Relaxed surfaces of Rh2O3 (R-3c)

Miller indices refer to the conventional cell with roughly a = 5.1 Å, c = 13.9 Å. A slab's termination, or an adsorbate's site, needn't be the most stable one. Unless it was free, the lattice is the bulk crystal's, which may come from another functional.

A (0001) slab (12 O and 8 Rh atoms), relaxed in r2SCAN:
20
Lattice="5.1392 0 0 -2.5696 4.4507 0 0 0 23.1559" pbc="T T F"
Rh 0 0 7.589
O 3.303 0.085 8.111
O 0.992 1.547 8.111
O 3.414 2.818 8.111
Rh 0 2.967 9.101
Rh 2.57 1.484 9.365
O -0.792 1.62 10.424
O 1.563 2.955 10.424
O -0.771 4.327 10.424
Rh 0 0 11.342
Rh 0 2.967 11.813
O 3.576 0.013 12.732
O 0.792 1.347 12.732
O 3.34 3.091 12.732
Rh 2.57 1.484 13.791
Rh 0 0 14.055
O 1.726 0.149 15.045
O 4.147 1.42 15.045
O 1.836 2.882 15.045
Rh 0 2.967 15.567

A (0001) slab with H2O added as an adsorbate (2 H, 37 O and 24 Rh atoms), relaxed in r2SCAN with the first 30 atoms held:
63
Lattice="0 8.9013 0 -7.7088 4.4507 0 0 0 23.1559" pbc="T T F"
Rh 0 0 6.339
Rh -2.57 4.451 6.339
Rh -5.139 8.901 6.339
O -1.726 2.818 6.861
O -4.405 4.536 6.861
O -6.717 5.998 6.861
O -1.578 5.998 6.861
O -4.295 7.269 6.861
O -6.975 8.987 6.861
O -1.836 8.987 6.861
O -4.147 10.449 6.861
O -6.865 11.719 6.861
Rh -5.139 2.967 7.851
Rh 0 2.967 7.851
Rh -2.57 7.418 7.851
Rh -2.57 1.484 8.115
Rh -5.139 5.934 8.115
Rh 0 5.934 8.115
O -0.792 1.62 9.174
O -3.576 2.955 9.174
O -5.91 4.327 9.174
O -0.771 4.327 9.174
O -3.362 6.071 9.174
O -6.146 7.405 9.174
O -1.007 7.405 9.174
O -3.34 8.777 9.174
O -5.931 10.521 9.174
Rh 0 0 10.092
Rh -2.57 4.451 10.092
Rh -5.139 8.901 10.092
Rh -7.706 7.419 10.565
Rh -2.568 7.416 10.561
Rh -5.145 11.869 10.565
O -1.799 3.093 11.471
O -4.14 4.459 11.479
O -6.914 5.798 11.487
O -1.775 5.799 11.482
O -4.371 7.539 11.485
O -6.702 8.921 11.495
O -1.559 8.915 11.474
O -4.351 10.252 11.479
O -6.943 11.991 11.495
Rh -2.575 1.494 12.526
Rh -5.142 5.92 12.542
Rh -0.01 5.932 12.556
Rh -0.012 0.012 12.806
Rh -2.582 4.439 12.796
Rh -5.136 8.92 12.806
O -0.997 1.436 13.791
O -3.369 2.875 13.755
O -5.996 4.617 13.805
O -0.865 4.6 13.8
O -3.565 5.819 13.806
O -5.869 7.332 13.795
O -0.796 7.342 13.809
O -3.394 9.089 13.778
O -6.135 10.294 13.819
Rh -7.706 7.431 14.307
Rh -2.685 7.423 14.301
Rh -5.19 11.88 14.445
H -7.621 11.785 15.148
O -6.867 11.945 15.793
H -6.96 12.873 16.042

A (0001) slab with NH3 added as an adsorbate (3 H, 1 N, 36 O and 24 Rh atoms), relaxed in r2SCAN with the first 30 atoms held:
64
Lattice="0 8.9013 0 -7.7088 4.4507 0 0 0 23.1559" pbc="T T F"
Rh 0 0 6.339
Rh -2.57 4.451 6.339
Rh -5.139 8.901 6.339
O -1.726 2.818 6.861
O -4.405 4.536 6.861
O -6.717 5.998 6.861
O -1.578 5.998 6.861
O -4.295 7.269 6.861
O -6.975 8.987 6.861
O -1.836 8.987 6.861
O -4.147 10.449 6.861
O -6.865 11.719 6.861
Rh -5.139 2.967 7.851
Rh 0 2.967 7.851
Rh -2.57 7.418 7.851
Rh -2.57 1.484 8.115
Rh -5.139 5.934 8.115
Rh 0 5.934 8.115
O -0.792 1.62 9.174
O -3.576 2.955 9.174
O -5.91 4.327 9.174
O -0.771 4.327 9.174
O -3.362 6.071 9.174
O -6.146 7.405 9.174
O -1.007 7.405 9.174
O -3.34 8.777 9.174
O -5.931 10.521 9.174
Rh 0 0 10.092
Rh -2.57 4.451 10.092
Rh -5.139 8.901 10.092
Rh -7.705 7.419 10.565
Rh -2.569 7.415 10.561
Rh -5.145 11.869 10.566
O -1.798 3.093 11.47
O -4.14 4.459 11.482
O -6.915 5.798 11.49
O -1.773 5.8 11.48
O -4.373 7.538 11.488
O -6.701 8.921 11.496
O -1.558 8.912 11.468
O -4.352 10.252 11.477
O -6.942 11.992 11.496
Rh -2.574 1.493 12.517
Rh -5.145 5.917 12.55
Rh -0.012 5.934 12.558
Rh -2.579 4.44 12.794
Rh -5.138 8.923 12.807
Rh -0.018 8.91 12.808
O -3.368 2.87 13.732
O -1.007 1.435 13.789
O -6.015 4.62 13.823
O -0.863 4.601 13.806
O -3.567 5.816 13.809
O -5.867 7.336 13.801
O -0.805 7.339 13.788
O -3.398 9.09 13.775
O -6.136 10.294 13.833
Rh 0 2.973 14.296
Rh -2.679 7.423 14.285
Rh -5.184 11.887 14.464
H -7.607 11.757 15.31
N -6.765 11.971 15.863
H -6.86 4.002 16.249
H -6.671 11.302 16.617

A (0001) slab (36 O and 24 Rh atoms), relaxed in HSE06+D4 with the first 30 atoms held:
60
Lattice="0 8.9013 0 -7.7088 4.4507 0 0 0 23.1559" pbc="T T F"
Rh 0 0 6.339
Rh -2.57 4.451 6.339
Rh -5.139 8.901 6.339
O -1.726 2.818 6.861
O -4.405 4.536 6.861
O -6.717 5.998 6.861
O -1.578 5.998 6.861
O -4.295 7.269 6.861
O -6.975 8.987 6.861
O -1.836 8.987 6.861
O -4.147 10.449 6.861
O -6.865 11.719 6.861
Rh -5.139 2.967 7.851
Rh 0 2.967 7.851
Rh -2.57 7.418 7.851
Rh -2.57 1.484 8.115
Rh -5.139 5.934 8.115
Rh 0 5.934 8.115
O -0.792 1.62 9.174
O -3.576 2.955 9.174
O -5.91 4.327 9.174
O -0.771 4.327 9.174
O -3.362 6.071 9.174
O -6.146 7.405 9.174
O -1.007 7.405 9.174
O -3.34 8.777 9.174
O -5.931 10.521 9.174
Rh 0 0 10.092
Rh -2.57 4.451 10.092
Rh -5.139 8.901 10.092
Rh -5.139 2.967 10.523
Rh 0 2.967 10.523
Rh -2.57 7.418 10.523
O -1.802 3.092 11.438
O -4.13 4.465 11.438
O -6.916 5.795 11.438
O -1.777 5.795 11.438
O -4.372 7.542 11.438
O -6.7 8.916 11.438
O -1.561 8.916 11.438
O -4.346 10.246 11.438
O -6.941 11.993 11.438
Rh -2.57 1.484 12.462
Rh -5.139 5.934 12.462
Rh 0 5.934 12.462
Rh 0 0 12.729
Rh -2.57 4.451 12.729
Rh -5.139 8.901 12.729
O -0.984 1.442 13.693
O -3.327 2.878 13.693
O -5.968 4.581 13.693
O -0.829 4.581 13.693
O -3.553 5.893 13.693
O -5.896 7.328 13.693
O -0.757 7.328 13.693
O -3.398 9.032 13.693
O -6.123 10.344 13.693
Rh -5.139 2.967 14.218
Rh 0 2.967 14.218
Rh -2.57 7.418 14.218

A (0001) slab with H2O added as an adsorbate (2 H, 37 O and 24 Rh atoms), relaxed in HSE06+D4 with the first 30 atoms held:
63
Lattice="0 8.9013 0 -7.7088 4.4507 0 0 0 23.1559" pbc="T T F"
Rh 0 0 6.339
Rh -2.57 4.451 6.339
Rh -5.139 8.901 6.339
O -1.726 2.818 6.861
O -4.405 4.536 6.861
O -6.717 5.998 6.861
O -1.578 5.998 6.861
O -4.295 7.269 6.861
O -6.975 8.987 6.861
O -1.836 8.987 6.861
O -4.147 10.449 6.861
O -6.865 11.719 6.861
Rh -5.139 2.967 7.851
Rh 0 2.967 7.851
Rh -2.57 7.418 7.851
Rh -2.57 1.484 8.115
Rh -5.139 5.934 8.115
Rh 0 5.934 8.115
O -0.792 1.62 9.174
O -3.576 2.955 9.174
O -5.91 4.327 9.174
O -0.771 4.327 9.174
O -3.362 6.071 9.174
O -6.146 7.405 9.174
O -1.007 7.405 9.174
O -3.34 8.777 9.174
O -5.931 10.521 9.174
Rh 0 0 10.092
Rh -2.57 4.451 10.092
Rh -5.139 8.901 10.092
Rh -7.707 7.421 10.525
Rh -2.57 7.416 10.524
Rh -5.141 11.868 10.521
O -1.798 3.094 11.435
O -4.132 4.468 11.44
O -6.916 5.802 11.435
O -1.77 5.791 11.449
O -4.373 7.541 11.443
O -6.699 8.919 11.449
O -1.56 8.916 11.428
O -4.349 10.243 11.428
O -6.939 11.99 11.436
Rh -2.559 1.483 12.448
Rh -5.149 5.944 12.464
Rh -7.704 10.392 12.475
Rh -0.006 0.016 12.721
Rh -2.555 4.441 12.731
Rh -5.127 8.905 12.73
O -0.962 1.493 13.645
O -3.306 2.847 13.687
O -6.005 4.61 13.71
O -0.844 4.592 13.704
O -3.553 5.892 13.696
O -5.878 7.334 13.701
O -0.748 7.342 13.699
O -3.386 9.03 13.691
O -6.087 10.386 13.713
Rh -5.079 3.063 14.202
Rh -2.559 7.413 14.21
Rh -7.675 7.455 14.346
H -6.56 9.612 15.019
O -6.784 8.869 15.656
H -5.929 8.501 15.9

A (0001) slab with NH3 added as an adsorbate (3 H, 1 N, 36 O and 24 Rh atoms), relaxed in HSE06+D4 with the first 30 atoms held:
64
Lattice="0 8.9013 0 -7.7088 4.4507 0 0 0 23.1559" pbc="T T F"
Rh 0 0 6.339
Rh -2.57 4.451 6.339
Rh -5.139 8.901 6.339
O -1.726 2.818 6.861
O -4.405 4.536 6.861
O -6.717 5.998 6.861
O -1.578 5.998 6.861
O -4.295 7.269 6.861
O -6.975 8.987 6.861
O -1.836 8.987 6.861
O -4.147 10.449 6.861
O -6.865 11.719 6.861
Rh -5.139 2.967 7.851
Rh 0 2.967 7.851
Rh -2.57 7.418 7.851
Rh -2.57 1.484 8.115
Rh -5.139 5.934 8.115
Rh 0 5.934 8.115
O -0.792 1.62 9.174
O -3.576 2.955 9.174
O -5.91 4.327 9.174
O -0.771 4.327 9.174
O -3.362 6.071 9.174
O -6.146 7.405 9.174
O -1.007 7.405 9.174
O -3.34 8.777 9.174
O -5.931 10.521 9.174
Rh 0 0 10.092
Rh -2.57 4.451 10.092
Rh -5.139 8.901 10.092
Rh -7.706 7.419 10.524
Rh -2.568 7.416 10.521
Rh -5.144 11.869 10.525
O -1.8 3.093 11.427
O -4.137 4.462 11.439
O -6.915 5.794 11.445
O -1.774 5.799 11.435
O -4.374 7.54 11.444
O -1.556 8.911 11.423
O -4.351 10.248 11.433
O -6.945 11.992 11.45
O -6.7 8.924 11.45
Rh -2.574 1.492 12.441
Rh -5.146 5.918 12.471
Rh -0.011 5.935 12.477
Rh -2.578 4.438 12.722
Rh -5.14 8.923 12.733
Rh -0.015 8.908 12.731
O -3.376 2.865 13.624
O -0.996 1.451 13.691
O -6 4.599 13.717
O -0.843 4.583 13.706
O -3.564 5.844 13.713
O -5.894 7.333 13.703
O -0.826 7.336 13.69
O -3.387 9.069 13.686
O -6.127 10.325 13.721
Rh -0.004 2.97 14.199
Rh -2.681 7.423 14.187
Rh -5.186 11.887 14.357
H -7.609 11.786 15.13
N -6.771 11.968 15.706
H -6.854 3.987 16.119
H -6.705 11.275 16.439
